Relaxed structures: R3m GeTe(11-20) on I-42d CuAlS2(110)

3 cells of GeTe(11-20) on 2 of CuAlS2(110), with [1-102] along [1-10]; the film is strained by +2.2% and −2.0% in the plane and +0.2% along its normal. The learned potential PET-MAD placed the film on the substrate, for up to three pairs of terminations. DFT then relaxed up to 6 Å on each side of the interface, with the rest of the substrate held and the rest of the film rigid, and the same atoms of each slab alone.

The strained slab of R3m GeTe(11-20) alone (33 Ge and 33 Te atoms), relaxed in r2SCAN+rVV10:
66
Lattice="4.3384 6.0726 0 -8.5 6.0726 0 0 0 34.56" pbc="T T F"
Te -3.089 2.429 6.832
Te 1.191 2.429 6.83
Te -3.031 8.503 6.83
Ge -7.337 5.833 7.051
Ge -3.058 5.835 7.052
Ge 1.222 5.834 7.053
Ge -0.889 2.635 8.689
Ge -5.11 8.708 8.69
Ge -0.832 8.708 8.689
Te -5.228 5.502 8.867
Te -0.949 5.502 8.867
Te 3.332 5.502 8.867
Te -3.042 2.448 11.044
Te 1.237 2.449 11.045
Te -2.984 8.521 11.045
Ge -7.157 5.822 11.147
Ge -2.878 5.822 11.146
Ge 1.402 5.822 11.146
Ge -0.673 2.685 13.097
Te -5.156 5.49 13.102
Te -0.876 5.49 13.102
Te 3.403 5.49 13.102
Ge -4.894 8.758 13.097
Ge -0.614 8.758 13.097
Te -3.045 2.454 15.195
Te 1.234 2.454 15.195
Ge -7.063 5.722 15.19
Ge -2.783 5.722 15.19
Ge 1.496 5.722 15.19
Te -2.987 8.526 15.195
Ge -0.673 2.685 17.283
Te -5.156 5.49 17.288
Te -0.876 5.49 17.288
Te 3.403 5.49 17.288
Ge -4.894 8.758 17.283
Ge -0.614 8.758 17.283
Te -3.045 2.454 19.381
Te 1.234 2.454 19.381
Ge -7.063 5.722 19.376
Ge -2.783 5.722 19.376
Ge 1.496 5.722 19.376
Te -2.987 8.526 19.381
Ge -0.673 2.685 21.469
Te -5.156 5.49 21.474
Te -0.876 5.49 21.474
Te 3.403 5.49 21.474
Ge -4.894 8.758 21.469
Ge -0.614 8.758 21.469
Ge -7.15 5.813 23.444
Ge -2.871 5.813 23.444
Ge 1.409 5.813 23.444
Te -3.036 2.455 23.511
Te 1.244 2.455 23.511
Te -2.977 8.527 23.511
Te -5.203 5.492 25.763
Te -0.923 5.492 25.763
Te 3.356 5.492 25.763
Ge -0.86 2.62 25.957
Ge -5.08 8.693 25.957
Ge -0.801 8.693 25.957
Ge -7.309 5.778 27.575
Ge -3.029 5.778 27.575
Ge 1.25 5.778 27.575
Te -3.071 2.424 27.829
Te 1.208 2.424 27.829
Te -3.012 8.497 27.829
